Relaxed surfaces of LiMg (Pm-3m)

Miller indices refer to the conventional cell with roughly a = 3.4 Å. A slab's termination, or an adsorbate's site, needn't be the most stable one. Unless it was free, the lattice is the bulk crystal's, which may come from another functional.

A (100) slab (3 Li and 3 Mg atoms), relaxed in RPBE with the first 3 atoms held:
6
Lattice="3.4755 0 0 0 3.4755 0 0 0 23.0087" pbc="T T F"
Mg 1.738 1.738 5.91
Li 0 0 7.615
Mg 1.738 1.738 9.385
Li 0 0 11.071
Mg 1.738 1.738 12.814
Li 0 0 14.661

A (100) slab with H added as an adsorbate (1 H, 12 Li and 12 Mg atoms), relaxed in RPBE with the first 12 atoms held:
25
Lattice="6.951 0 0 0 6.951 0 0 0 23.0087" pbc="T T F"
Mg 1.738 1.738 5.91
Mg 5.213 1.738 5.91
Mg 1.738 5.213 5.91
Mg 5.213 5.213 5.91
Li 0 0 7.615
Li 3.475 0 7.615
Li 0 3.475 7.615
Li 3.475 3.475 7.615
Mg 1.738 1.738 9.385
Mg 5.213 1.738 9.385
Mg 1.738 5.213 9.385
Mg 5.213 5.213 9.385
Li 3.493 3.495 11.087
Li 6.932 3.494 11.086
Li 3.493 6.933 11.088
Li 6.932 6.933 11.087
Mg 1.737 1.739 12.648
Mg 5.21 1.737 12.76
Mg 1.739 5.216 12.76
Mg 5.218 5.208 12.964
Li 0.183 0.183 14.602
Li 3.309 0.166 14.599
Li 0.181 3.294 14.601
Li 3.293 3.293 14.602
H 1.713 1.762 14.762

A (100) slab with CO added as an adsorbate (1 C, 12 Li, 12 Mg and 1 O atoms), relaxed in RPBE with the first 12 atoms held:
26
Lattice="6.951 0 0 0 6.951 0 0 0 23.0087" pbc="T T F"
Mg 1.738 1.738 5.91
Mg 5.213 1.738 5.91
Mg 1.738 5.213 5.91
Mg 5.213 5.213 5.91
Li 0 0 7.615
Li 3.475 0 7.615
Li 0 3.475 7.615
Li 3.475 3.475 7.615
Mg 1.738 1.738 9.385
Mg 5.213 1.738 9.385
Mg 1.738 5.213 9.385
Mg 5.213 5.213 9.385
Li 3.496 3.524 11.075
Li 6.937 3.523 11.088
Li 3.496 6.903 11.075
Li 6.937 6.903 11.088
Mg 1.747 1.738 12.648
Mg 5.214 1.738 12.67
Mg 1.75 5.213 12.849
Mg 5.212 5.213 12.966
Li 0.115 0.238 14.611
Li 0.115 3.238 14.611
Li 3.382 0.214 14.733
Li 3.382 3.262 14.733
C 1.716 1.738 14.967
O 2.667 1.738 15.815

A (100) slab with CO added as an adsorbate (1 C, 12 Li, 12 Mg and 1 O atoms), relaxed in RPBE with the first 12 atoms held:
26
Lattice="6.951 0 0 0 6.951 0 0 0 23.0087" pbc="T T F"
Mg 1.738 1.738 5.91
Mg 5.213 1.738 5.91
Mg 1.738 5.213 5.91
Mg 5.213 5.213 5.91
Li 0 0 7.615
Li 3.475 0 7.615
Li 0 3.475 7.615
Li 3.475 3.475 7.615
Mg 1.738 1.738 9.385
Mg 5.213 1.738 9.385
Mg 1.738 5.213 9.385
Mg 5.213 5.213 9.385
Li 0 3.476 11.025
Li 3.476 3.487 11.03
Li 3.475 6.943 11.023
Li 0 0.001 11.053
Mg 1.744 1.739 12.72
Mg 5.206 1.738 12.721
Mg 1.731 5.215 12.75
Mg 5.22 5.216 12.751
Li 3.476 3.486 14.512
Li 0 0.028 14.587
Li 0 3.441 14.564
Li 3.474 6.947 14.557
C 0.026 0.958 16.427
O 0.04 1.516 17.442

A (100) slab with CO added as an adsorbate (1 C, 12 Li, 12 Mg and 1 O atoms), relaxed in RPBE with the first 12 atoms held:
26
Lattice="6.951 0 0 0 6.951 0 0 0 23.0087" pbc="T T F"
Mg 1.738 1.738 5.91
Mg 5.213 1.738 5.91
Mg 1.738 5.213 5.91
Mg 5.213 5.213 5.91
Li 0 0 7.615
Li 3.475 0 7.615
Li 0 3.475 7.615
Li 3.475 3.475 7.615
Mg 1.738 1.738 9.385
Mg 5.213 1.738 9.385
Mg 1.738 5.213 9.385
Mg 5.213 5.213 9.385
Li 0.009 0 11.035
Li 3.465 0 11.032
Li 0.009 3.476 11.039
Li 3.472 3.475 11.055
Mg 1.735 1.702 12.744
Mg 5.22 1.711 12.723
Mg 1.735 5.248 12.745
Mg 5.221 5.24 12.723
Li 3.525 3.475 14.46
Li 6.916 3.474 14.519
Li 6.904 0.002 14.574
Li 3.54 6.95 14.645
C 1.507 6.947 15.86
O 2.49 6.945 16.518

A (110) slab (4 Li and 4 Mg atoms), relaxed in RPBE:
8
Lattice="3.4755 0 0 0 4.9151 0 0 0 21.6926" pbc="T T F"
Li 0 0 6.963
Mg 1.738 2.458 7.374
Mg 1.738 0 9.452
Li 0 2.458 9.812
Li 0 0 11.88
Mg 1.738 2.458 12.241
Mg 1.738 0 14.318
Li 0 2.458 14.729

A (110) slab with H added as an adsorbate (1 H, 8 Li and 8 Mg atoms), relaxed in RPBE with the first 8 atoms held:
17
Lattice="3.4755 4.9151 0 -3.4755 4.9151 0 0 0 21.6926" pbc="T T F"
Li 0 0 5.713
Li 0 4.915 5.713
Mg -1.738 2.458 6.124
Mg 1.738 2.458 6.124
Mg -1.738 4.915 8.202
Mg 1.738 4.915 8.202
Li 0 2.458 8.562
Li 0 7.373 8.562
Li 0.038 0.069 10.695
Li -0.038 4.984 10.695
Mg 1.738 2.53 10.908
Mg -1.738 2.532 11.098
Mg 1.738 5.012 13.023
Mg -1.738 4.935 13.208
Li 0.188 2.447 13.616
Li -0.188 7.362 13.616
H -1.738 6.563 14.256

A (110) slab with H added as an adsorbate (1 H, 8 Li and 8 Mg atoms), relaxed in RPBE with the first 8 atoms held:
17
Lattice="3.4755 4.9151 0 -3.4755 4.9151 0 0 0 21.6926" pbc="T T F"
Li 0 0 5.713
Li 0 4.915 5.713
Mg -1.738 2.458 6.124
Mg 1.738 2.458 6.124
Mg -1.738 4.915 8.202
Mg 1.738 4.915 8.202
Li 0 2.458 8.562
Li 0 7.373 8.562
Li 0 0.014 10.605
Li 0 4.999 10.776
Mg -1.717 2.507 11.02
Mg 1.717 2.507 11.02
Mg -1.83 4.933 13.173
Mg 1.83 4.933 13.173
Li 0 7.284 13.374
Li 0 2.421 13.623
H 0 0.62 14.175

A (110) slab with H added as an adsorbate (1 H, 8 Li and 8 Mg atoms), relaxed in RPBE with the first 8 atoms held:
17
Lattice="3.4755 4.9151 0 -3.4755 4.9151 0 0 0 21.6926" pbc="T T F"
Li 0 0 5.713
Li 0 4.915 5.713
Mg -1.738 2.458 6.124
Mg 1.738 2.458 6.124
Mg -1.738 4.915 8.202
Mg 1.738 4.915 8.202
Li 0 2.458 8.562
Li 0 7.373 8.562
Li -3.42 4.915 10.622
Li -0.056 4.915 10.622
Mg -1.738 2.465 11.065
Mg -1.738 7.365 11.065
Mg 1.738 4.915 12.956
Mg -1.738 4.915 13.066
Li 0 2.458 13.691
Li 0 7.373 13.691
H -1.738 4.915 14.887

A (110) slab with CO added as an adsorbate (1 C, 8 Li, 8 Mg and 1 O atoms), relaxed in RPBE with the first 8 atoms held:
18
Lattice="3.4755 4.9151 0 -3.4755 4.9151 0 0 0 21.6926" pbc="T T F"
Li 0 0 5.713
Li 0 4.915 5.713
Mg -1.738 2.458 6.124
Mg 1.738 2.458 6.124
Mg -1.738 4.915 8.202
Mg 1.738 4.915 8.202
Li 0 2.458 8.562
Li 0 7.373 8.562
Li 0.02 0.059 10.68
Li -0.021 4.975 10.682
Mg -1.738 2.55 10.969
Mg 1.737 2.542 10.981
Mg 1.74 5.019 13.044
Mg -1.74 5.033 13.08
Li -0.022 2.578 13.492
Li 0.021 7.49 13.491
C -1.737 4.185 15.122
O -1.738 3.87 16.245

A (110) slab with CO added as an adsorbate (1 C, 8 Li, 8 Mg and 1 O atoms), relaxed in RPBE with the first 8 atoms held:
18
Lattice="3.4755 4.9151 0 -3.4755 4.9151 0 0 0 21.6926" pbc="T T F"
Li 0 0 5.713
Li 0 4.915 5.713
Mg -1.738 2.458 6.124
Mg 1.738 2.458 6.124
Mg -1.738 4.915 8.202
Mg 1.738 4.915 8.202
Li 0 2.458 8.562
Li 0 7.373 8.562
Li 0 4.901 10.643
Li 0 9.823 10.642
Mg -1.726 7.36 10.999
Mg 1.725 7.36 10.999
Mg -1.739 4.901 13.083
Mg 1.737 4.901 13.083
Li -0.001 2.444 13.471
Li 0 7.358 13.541
C 0.027 7.352 15.6
O 0.045 7.35 16.751

A (110) slab with CO added as an adsorbate (1 C, 8 Li, 8 Mg and 1 O atoms), relaxed in RPBE with the first 8 atoms held:
18
Lattice="3.4755 4.9151 0 -3.4755 4.9151 0 0 0 21.6926" pbc="T T F"
Li 0 0 5.713
Li 0 4.915 5.713
Mg -1.738 2.458 6.124
Mg 1.738 2.458 6.124
Mg -1.738 4.915 8.202
Mg 1.738 4.915 8.202
Li 0 2.458 8.562
Li 0 7.373 8.562
Li 0 4.841 10.54
Li 0 9.761 10.702
Mg -1.754 7.293 11.067
Mg 1.754 7.293 11.067
Mg -1.545 4.835 13.048
Mg 1.545 4.835 13.048
Li 0 7.761 13.693
Li 0 2.199 13.929
C 0 9.652 14.583
O 0 0.746 15.382

A (110) slab with CO added as an adsorbate (1 C, 8 Li, 8 Mg and 1 O atoms), relaxed in RPBE with the first 8 atoms held:
18
Lattice="3.4755 4.9151 0 -3.4755 4.9151 0 0 0 21.6926" pbc="T T F"
Li 0 0 5.713
Li 0 4.915 5.713
Mg -1.738 2.458 6.124
Mg 1.738 2.458 6.124
Mg -1.738 4.915 8.202
Mg 1.738 4.915 8.202
Li 0 2.458 8.562
Li 0 7.373 8.562
Li -3.445 4.955 10.624
Li -0.031 4.955 10.624
Mg -1.738 2.539 10.979
Mg 1.738 2.499 11.188
Mg 1.738 5.119 13.053
C 1.738 7.364 13.121
Mg -1.738 4.801 13.17
Li 0.178 2.522 13.974
Li -0.178 7.437 13.974
O -1.738 3.078 14.339
